Relaxed surfaces of Ni2AlBO5 (Pbam)

Miller indices refer to the conventional cell with roughly a = 9.3 Å, b = 12.1 Å, c = 2.9 Å. A slab's termination, or an adsorbate's site, needn't be the most stable one. Unless it was free, the lattice is the bulk crystal's, which may come from another functional.

A (201) slab (20 Al, 20 B, 40 Ni and 100 O atoms), relaxed in r2SCAN+U:
180
Lattice="10.8929 0 0 0 12.0143 0 0 0 26.2304" pbc="T T F"
Ni 9.926 6.182 7.223
O 0.138 7.687 7.442
O 5.643 10.3 7.475
O 8.393 1.7 7.736
O 0.553 2.897 7.741
O 3.019 4.287 7.729
O 8.281 7.001 7.656
O 2.748 10.997 7.677
O 0.472 0.482 7.814
O 6 3.112 7.791
O 5.975 5.55 7.785
B 1.117 1.672 8.051
B 6.568 4.328 8.062
Ni 3.959 9.532 8.098
Ni 9.383 0.117 8.208
Ni 4.05 2.713 8.243
Ni 9.459 3.218 8.207
Ni 3.982 5.893 8.191
B 1.302 7.642 8.196
Ni 9.345 8.662 8.222
B 6.746 10.345 8.185
Al 6.586 7.287 8.317
Al 1.144 10.783 8.33
Al 6.737 1.443 8.424
Al 1.381 4.462 8.39
O 1.896 6.418 8.52
O 10.416 5.011 8.633
O 1.826 8.829 8.628
O 7.372 9.125 8.61
O 7.382 11.554 8.588
O 4.839 7.718 8.677
O 10.271 10.325 8.695
O 2.312 1.712 8.758
O 7.78 4.312 8.759
O 4.975 1.034 8.893
Ni 3.273 0.024 9.279
Ni 8.588 5.98 9.479
O 9.532 7.67 9.998
O 4.081 10.329 10.006
O 6.824 6.939 10.104
O 1.334 11.065 10.134
O 9.824 0.483 10.22
O 6.954 1.732 10.22
O 9.895 2.9 10.215
O 1.456 4.273 10.184
O 4.386 5.56 10.204
O 4.401 3.158 10.272
B 10.439 1.67 10.573
B 4.98 4.362 10.584
Ni 2.382 6.016 10.629
Al 4.986 7.398 10.588
Ni 7.788 8.665 10.628
Ni 2.35 9.366 10.605
Al 10.452 10.647 10.611
Ni 7.82 11.995 10.633
Al 5.184 1.382 10.741
Ni 2.434 2.603 10.669
Ni 7.887 3.38 10.671
B 10.691 7.664 10.735
B 5.24 10.344 10.722
Al 10.648 4.604 10.808
O 0.382 6.458 11.089
O 0.334 8.871 11.103
O 5.796 9.124 11.072
O 5.836 11.53 11.117
O 3.268 7.726 11.198
O 8.73 10.29 11.197
O 3.392 0.937 11.299
O 0.695 1.684 11.306
O 6.152 4.344 11.29
O 8.861 5.064 11.275
Ni 7.052 6.013 11.922
Ni 1.643 12.011 11.889
O 5.277 6.949 12.478
O 7.994 7.695 12.471
O 2.549 10.32 12.482
O 10.72 11.068 12.5
O 5.39 1.719 12.581
O 10.834 4.279 12.605
O 2.838 5.529 12.64
O 8.287 0.471 12.663
O 8.326 2.886 12.674
O 2.858 3.119 12.689
B 8.877 1.67 13.026
B 3.425 4.331 13.025
Al 3.474 7.378 13.049
Al 8.926 10.64 13.028
Ni 6.323 3.364 13.134
Ni 0.851 6.005 13.129
Ni 6.245 8.64 13.076
Ni 0.81 9.371 13.096
Ni 6.282 12.012 13.101
Al 3.659 1.371 13.181
Ni 0.888 2.633 13.154
Al 9.099 4.633 13.203
B 9.148 7.677 13.204
B 3.708 10.338 13.205
O 4.274 9.126 13.541
O 9.738 6.478 13.567
O 1.743 7.727 13.65
O 9.699 8.894 13.556
O 7.192 10.286 13.625
O 4.295 11.536 13.59
O 4.584 4.313 13.749
O 7.305 5.061 13.731
O 1.855 0.942 13.752
O 10.032 1.688 13.759
Ni 0.08 0.006 14.308
Ni 5.49 6.004 14.341
O 3.74 6.944 14.932
O 6.437 7.691 14.925
O 0.981 10.351 14.941
O 3.865 1.719 15.033
O 9.295 4.283 15.033
O 9.165 11.071 14.955
O 6.75 0.451 15.141
O 6.798 2.864 15.127
O 1.296 5.523 15.113
O 1.337 3.117 15.158
Al 7.377 10.611 15.422
B 7.335 1.657 15.495
B 1.893 4.337 15.508
Al 1.948 7.389 15.49
Ni 4.75 0.009 15.601
Al 2.147 1.391 15.642
Ni 10.238 2.658 15.602
Ni 4.783 3.359 15.625
Al 7.573 4.64 15.619
Ni 10.205 5.988 15.597
Ni 4.698 8.61 15.561
Ni 10.139 9.387 15.559
B 2.152 10.369 15.646
B 7.587 7.678 15.657
O 8.201 6.49 16.01
O 0.178 7.74 16.01
O 8.13 8.908 16.015
O 2.732 9.166 15.958
O 5.677 10.281 16.047
O 2.746 11.567 16.027
O 0.308 0.932 16.126
O 5.799 5.058 16.097
O 8.493 1.663 16.232
O 3.051 4.322 16.224
Ni 9.437 11.987 16.751
Ni 3.859 6.032 16.951
O 2.157 7.041 17.337
O 7.754 4.318 17.535
O 4.82 7.72 17.473
O 10.245 10.319 17.471
O 2.294 1.711 17.553
O 5.306 2.822 17.603
O 10.653 3.117 17.62
O 10.643 5.547 17.643
O 7.609 11.019 17.598
O 5.237 0.411 17.71
Al 0.395 7.45 17.806
Al 5.752 10.47 17.841
Al 0.547 1.279 17.913
Al 5.989 4.776 17.9
B 5.831 1.635 18.034
Ni 8.681 2.655 18.008
B 0.386 4.338 18.045
Ni 8.642 6.124 18.022
Ni 3.083 8.72 17.987
Ni 8.567 9.225 18.023
Ni 3.15 11.901 18.039
Ni 3.173 3.525 18.132
B 6.016 7.679 18.179
B 0.564 10.335 18.168
O 6.66 6.489 18.416
O 1.133 9.119 18.439
O 1.157 11.557 18.445
O 9.632 7.708 18.494
O 6.58 8.904 18.489
O 4.113 10.295 18.501
O 9.744 0.994 18.574
O 4.385 4.99 18.554
O 6.994 1.68 18.788
O 1.489 4.293 18.755
Ni 8.1 0.175 19.008

A (201) slab (20 Al, 20 B, 40 Ni and 100 O atoms, net moment 0.8 μB), relaxed in r2SCAN+U with the first 68 atoms held:
180
Lattice="10.8929 0 0 0 12.0143 0 0 0 25.6465" pbc="T T F"
O 1.74 7.726 10.643
O 7.187 10.295 10.643
O 1.842 0.943 10.707
O 10.036 1.684 10.722
O 4.59 4.323 10.722
O 7.289 5.064 10.707
Ni 0.076 0 11.306
Ni 5.522 6.007 11.306
O 3.755 6.95 11.905
O 6.454 7.691 11.89
O 1.008 10.33 11.89
O 9.202 11.071 11.905
O 3.857 1.719 11.969
O 9.304 4.288 11.969
O 6.753 0.473 12.077
O 6.783 2.88 12.096
O 1.336 3.128 12.096
O 1.306 5.534 12.077
B 7.343 1.67 12.447
B 1.897 4.338 12.447
Ni 4.755 0 12.531
Ni 10.201 6.007 12.531
Al 1.941 7.38 12.474
Ni 4.723 8.652 12.511
Ni 10.169 9.369 12.511
Al 7.387 10.641 12.474
Al 2.123 1.373 12.588
Ni 10.233 2.645 12.551
Ni 4.787 3.362 12.551
Al 7.569 4.634 12.588
B 7.613 7.677 12.616
B 2.166 10.345 12.616
O 8.203 6.48 12.985
O 8.173 8.887 12.967
O 2.727 9.135 12.967
O 2.757 11.541 12.985
O 0.206 7.726 13.093
O 5.652 10.295 13.093
O 0.308 0.943 13.157
O 8.502 1.684 13.172
O 3.055 4.323 13.172
O 5.754 5.064 13.157
Ni 9.434 0 13.756
Ni 3.988 6.007 13.756
O 4.92 7.691 14.34
O 10.366 10.33 14.34
O 2.323 1.719 14.419
O 7.769 4.288 14.419
O 2.221 6.95 14.355
O 7.667 11.071 14.355
O 5.218 0.473 14.527
O 5.248 2.88 14.546
O 10.695 3.128 14.546
O 10.665 5.534 14.527
B 5.809 1.67 14.897
B 0.362 4.338 14.897
Al 0.406 7.38 14.924
Al 5.852 10.641 14.924
Ni 3.22 0 14.981
Al 0.588 1.373 15.038
Ni 8.699 2.645 15.001
Ni 3.252 3.362 15.001
Al 6.034 4.634 15.038
Ni 8.667 6.007 14.981
Ni 3.188 8.652 14.961
Ni 8.635 9.369 14.961
B 6.078 7.677 15.066
B 0.632 10.345 15.066
O 9.562 7.764 6.994
O 3.969 10.333 7.036
O 6.665 7.024 7.096
O 1.264 10.973 7.118
O 9.853 0.458 7.211
O 6.872 1.7 7.17
O 9.889 2.89 7.197
O 4.438 3.105 7.195
O 1.424 4.293 7.169
O 4.372 5.538 7.245
B 10.465 1.673 7.467
B 5.003 4.327 7.475
Ni 7.842 8.51 7.544
Ni 7.844 0.1 7.604
Ni 2.486 2.729 7.644
Ni 7.926 3.271 7.639
Ni 2.403 5.886 7.612
B 10.707 7.666 7.63
Ni 2.36 9.47 7.59
Al 5.046 7.275 7.738
B 5.15 10.344 7.664
Al 10.489 10.766 7.744
Al 5.203 1.462 7.822
Al 10.651 4.527 7.826
O 0.422 6.444 7.997
O 0.478 8.871 8.034
O 5.809 11.566 7.975
O 3.262 7.754 8.087
O 5.78 9.155 8.061
O 8.739 10.287 8.101
O 0.78 1.693 8.162
O 6.219 4.304 8.158
O 3.425 1.04 8.307
O 8.881 4.97 8.292
Ni 1.735 0.031 8.72
Ni 7.175 5.977 8.684
O 7.989 7.68 9.44
O 5.226 6.96 9.545
O 2.539 10.339 9.46
O 10.697 11.064 9.543
O 8.29 0.444 9.629
O 5.413 1.733 9.629
O 10.857 4.27 9.631
O 2.84 5.567 9.636
O 8.304 2.852 9.672
O 2.855 3.16 9.677
B 8.875 1.648 9.994
B 3.428 4.363 9.997
Ni 0.838 6.02 10.038
Al 3.454 7.399 10.005
Ni 6.256 8.657 10.015
Ni 0.813 9.365 10.036
Al 8.899 10.621 9.991
Ni 6.283 11.995 10.028
Al 3.648 1.398 10.128
Ni 0.889 2.605 10.056
Ni 6.336 3.404 10.051
Al 9.088 4.617 10.125
B 9.148 7.667 10.152
B 3.704 10.352 10.169
O 9.748 6.481 10.548
O 9.701 8.882 10.523
O 4.248 9.138 10.54
O 4.303 11.54 10.554
O 6.631 8.892 15.439
O 1.184 9.13 15.439
O 6.67 6.478 15.455
O 9.566 7.729 15.487
O 4.119 10.293 15.487
O 1.224 11.543 15.454
O 9.681 0.942 15.567
O 6.966 1.678 15.643
O 1.519 4.329 15.643
O 4.234 5.065 15.567
Ni 2.458 6.028 16.176
Ni 7.904 11.993 16.176
O 0.628 7.02 16.899
O 3.279 7.704 16.905
O 8.725 10.318 16.905
O 6.075 11.001 16.899
O 0.771 1.698 16.973
O 6.217 4.31 16.973
O 3.69 0.439 17.134
O 3.729 2.857 17.079
O 9.176 3.151 17.08
O 9.137 5.569 17.134
Al 9.911 1.256 17.344
Al 4.465 4.751 17.344
Al 9.69 7.513 17.271
Al 4.243 10.508 17.271
Ni 7.15 2.621 17.441
Ni 1.704 3.386 17.441
Ni 7.087 6.125 17.447
Ni 1.572 8.776 17.425
Ni 7.018 9.245 17.425
Ni 1.64 11.897 17.447
B 4.296 1.649 17.478
B 9.743 4.358 17.478
B 4.48 7.677 17.606
B 9.927 10.344 17.606
O 5.097 6.47 17.876
O 5.045 8.899 17.902
O 10.491 9.122 17.902
O 10.543 11.551 17.876
O 8.256 1.019 18.004
O 2.81 4.988 18.004
O 8.053 7.715 17.956
O 2.607 10.306 17.956
O 5.457 1.696 18.196
O 0.01 4.311 18.196
Ni 6.554 0.134 18.395
Ni 1.107 5.874 18.395

A (001) slab (16 Al, 16 B, 32 Ni and 80 O atoms), relaxed in r2SCAN+U:
144
Lattice="9.2317 0 0 0 12.0143 0 0 0 25.5439" pbc="T T F"
Ni 0 0 7.099
O 8.334 1.707 7.082
Ni 0.186 3.313 7.142
Ni 9.045 8.702 7.142
O 0.898 10.307 7.082
O 1.279 4.891 7.157
O 7.952 7.123 7.157
Ni 0 6.007 8.241
O 3.588 1.584 8.291
O 6.192 3.076 8.341
B 6.797 4.314 8.349
B 2.435 7.7 8.349
O 3.04 8.939 8.341
O 5.644 10.43 8.291
O 1.528 0.369 8.368
B 2.238 1.582 8.398
O 8.187 4.306 8.377
O 6.127 5.506 8.446
O 3.105 6.508 8.446
O 1.045 7.708 8.377
B 6.993 10.433 8.398
O 7.703 11.645 8.368
Ni 4.616 0 8.548
Al 7.238 1.548 8.514
O 1.563 2.772 8.543
O 7.668 9.243 8.543
Al 1.993 10.466 8.514
Al 2.309 4.802 8.578
Al 6.923 7.212 8.578
Ni 4.682 2.66 9.685
Ni 4.549 9.354 9.685
O 5.846 0.974 9.792
O 3.557 4.293 9.809
Ni 4.616 6.007 9.754
O 5.675 7.722 9.809
O 3.386 11.041 9.792
Ni 0 0 9.915
Ni 0.077 3.392 9.942
Ni 9.155 8.622 9.942
O 8.253 1.741 9.986
O 1.168 5.077 9.997
O 8.064 6.938 9.997
O 0.979 10.273 9.986
O 3.531 1.687 11.224
O 5.701 10.327 11.224
Ni 4.616 0 11.278
O 1.463 0.472 11.318
B 2.165 1.672 11.308
O 6.097 3.131 11.26
B 6.756 4.344 11.312
Al 2.436 4.634 11.338
O 6.057 5.54 11.318
O 3.175 6.474 11.318
Al 6.796 7.38 11.338
B 2.475 7.67 11.312
O 3.135 8.884 11.26
B 7.067 10.342 11.308
O 7.769 11.542 11.318
Al 7.033 1.39 11.35
O 1.508 2.883 11.394
O 8.125 4.323 11.374
Ni 0 6.007 11.381
O 1.107 7.691 11.374
O 7.724 9.131 11.394
Al 2.199 10.625 11.35
O 5.795 0.94 12.706
Ni 4.656 2.64 12.701
Ni 4.575 9.375 12.701
O 3.437 11.074 12.706
Ni 0 0 12.794
O 8.181 1.723 12.793
Ni 0.04 3.368 12.843
O 3.565 4.284 12.751
O 1.179 5.067 12.837
Ni 4.616 6.007 12.75
O 8.053 6.947 12.837
O 5.666 7.73 12.751
Ni 9.191 8.647 12.843
O 1.05 10.292 12.793
O 6.124 3.124 14.15
O 3.108 8.89 14.15
Ni 4.616 0 14.163
O 1.441 0.467 14.226
Al 7.052 1.373 14.206
B 2.141 1.663 14.232
O 3.509 1.684 14.169
B 6.781 4.335 14.236
Al 2.417 4.618 14.194
O 6.078 5.535 14.226
O 3.153 6.479 14.226
Al 6.815 7.397 14.194
B 2.451 7.679 14.236
O 5.722 10.331 14.169
B 7.091 10.351 14.232
Al 2.18 10.641 14.206
O 7.791 11.548 14.226
O 1.481 2.876 14.283
O 8.147 4.32 14.32
Ni 0 6.007 14.266
O 1.085 7.694 14.32
O 7.75 9.138 14.283
O 5.784 0.931 15.547
O 3.448 11.084 15.547
Ni 4.693 2.615 15.602
O 3.637 4.266 15.558
Ni 4.616 6.007 15.629
O 5.595 7.748 15.558
Ni 4.539 9.399 15.602
O 8.173 1.715 15.735
O 1.059 10.3 15.735
Ni 0 0 15.79
O 1.23 5.034 15.752
O 8.002 6.981 15.752
Ni 0.067 3.347 15.859
Ni 9.165 8.667 15.859
Al 6.924 1.206 16.966
O 6.179 3.235 17.001
Al 2.622 4.459 17.03
Ni 0 6.007 16.996
Al 6.609 7.555 17.03
O 3.053 8.779 17.001
Al 2.307 10.809 16.966
O 1.512 0.501 17.098
B 6.854 4.425 17.145
B 2.377 7.589 17.145
O 7.72 11.514 17.098
B 2.181 1.693 17.195
O 3.571 1.701 17.166
O 1.576 2.931 17.203
O 6.144 5.638 17.176
O 3.087 6.376 17.176
O 7.656 9.083 17.203
O 5.661 10.313 17.166
B 7.051 10.322 17.195
Ni 4.616 0 17.304
O 8.204 4.423 17.252
O 1.028 7.591 17.252
O 5.895 1.116 18.387
Ni 4.802 2.695 18.402
Ni 4.616 6.007 18.445
Ni 4.43 9.32 18.402
O 3.337 10.898 18.387
O 3.718 4.3 18.462
O 5.514 7.715 18.462

A (101) slab (16 Al, 16 B, 32 Ni and 80 O atoms), relaxed in r2SCAN+U with the first 53 atoms held:
144
Lattice="9.6738 0 0 0 12.0143 0 0 0 25.0391" pbc="T T F"
O 0.09 0.473 10.535
O 0.124 2.88 10.546
B 0.755 1.67 10.743
Al 1.009 4.634 10.823
B 1.058 7.677 10.839
Al 0.804 10.641 10.759
O 1.723 6.48 11.047
O 1.689 8.887 11.036
O 6.82 6.95 11.128
O 2.059 1.684 11.152
O 6.935 1.719 11.164
Ni 3.109 0 11.481
Ni 7.946 0 11.481
Ni 7.982 3.362 11.492
Ni 7.91 8.652 11.469
O 9.071 5.064 11.833
O 4.159 10.33 11.81
O 8.957 10.295 11.797
O 4.529 3.128 11.925
O 4.495 5.534 11.915
B 5.16 4.338 12.123
Al 5.209 7.38 12.138
Al 5.414 1.373 12.203
B 5.463 10.345 12.218
O 6.094 9.135 12.416
O 6.128 11.541 12.426
O 1.666 4.288 12.544
O 6.464 4.323 12.531
O 1.551 11.071 12.508
Ni 2.641 9.369 12.849
Ni 2.713 2.645 12.872
Ni 2.677 6.007 12.86
Ni 7.514 6.007 12.86
O 3.803 0.943 13.213
O 3.688 7.726 13.177
O 8.564 7.691 13.189
O 8.9 0.473 13.294
O 8.933 2.88 13.305
B 9.565 1.67 13.502
Al 9.614 10.641 13.518
Al 0.145 4.634 13.582
B 0.194 7.677 13.597
O 0.859 6.48 13.806
O 0.825 8.887 13.795
O 1.195 1.684 13.911
O 6.071 1.719 13.923
O 5.956 6.95 13.887
Ni 2.245 0 14.24
Ni 7.082 0 14.24
Ni 7.046 8.652 14.228
Ni 7.118 3.362 14.251
O 3.295 10.33 14.568
O 8.093 10.295 14.556
O 3.49 4.281 7.112
O 3.134 10.904 7.131
Ni 4.326 6.002 7.423
Ni 4.17 9.327 7.444
Ni 4.467 2.62 7.456
O 0.518 7.642 7.513
O 1.038 2.927 7.696
Ni 9.119 6.098 7.663
O 5.167 7.707 7.655
O 0.962 0.489 7.774
O 5.434 1.031 7.807
B 1.625 1.686 7.89
B 1.807 7.596 7.984
O 2.457 6.368 8.127
Al 2.039 4.435 8.156
Al 1.721 10.814 8.154
O 2.415 8.771 8.324
O 2.924 1.702 8.35
O 7.902 1.748 8.52
O 7.696 6.963 8.485
Ni 4.016 0.003 8.621
Ni 8.861 0.122 8.698
Ni 8.941 3.255 8.723
Ni 8.812 8.632 8.715
O 0.128 10.321 8.944
O 0.3 5 8.96
O 5.039 10.313 9.013
O 5.386 5.561 9.117
O 5.41 3.17 9.194
Al 6.326 1.381 9.344
B 6.061 4.362 9.33
Al 6.044 7.42 9.251
B 6.358 10.352 9.376
O 6.993 9.133 9.561
O 7.032 11.534 9.596
O 7.379 4.342 9.696
O 2.39 11.055 9.837
O 2.557 4.276 9.869
Ni 3.61 2.595 10.13
Ni 3.563 6.01 10.115
Ni 3.503 9.358 10.101
Ni 8.325 6.023 10.181
O 4.552 7.722 10.414
O 9.435 7.692 10.415
O 4.655 0.93 10.503
O 8.221 5.066 14.497
O 3.655 3.127 14.727
O 3.616 5.538 14.709
Al 4.377 7.383 14.845
Al 4.584 1.407 14.901
B 4.293 4.345 14.926
B 4.59 10.366 14.975
O 5.24 9.169 15.149
O 5.249 11.57 15.2
O 5.604 4.327 15.306
O 0.66 11.067 15.308
O 0.792 4.307 15.381
Ni 6.657 6.028 15.719
Ni 1.705 9.372 15.745
Ni 1.818 2.686 15.797
Ni 1.798 6.01 15.755
O 2.802 7.728 15.924
O 2.935 0.964 15.959
O 7.654 7.757 16.035
O 8.122 2.818 16.071
O 8.059 0.397 16.205
Al 8.896 4.8 16.191
Al 8.604 10.497 16.23
B 8.733 1.624 16.358
B 8.983 7.724 16.437
O 9.658 6.531 16.512
O 5.169 7.046 16.551
O 9.578 8.961 16.625
O 5.347 1.721 16.665
O 0.363 1.609 16.783
Ni 1.385 0.005 16.885
Ni 6.118 8.753 16.986
Ni 6.175 11.911 17.022
Ni 6.304 3.55 17.11
O 7.522 5.038 17.218
O 7.189 10.312 17.306
Al 3.683 7.297 17.407
O 2.269 10.427 17.446
Al 3.819 1.438 17.453
O 2.952 3.056 17.605
O 2.999 5.589 17.642
B 3.647 4.316 17.887
B 3.571 10.392 17.854
O 4.177 9.118 17.971
O 4.229 11.66 18.027
O 4.9 4.227 18.29
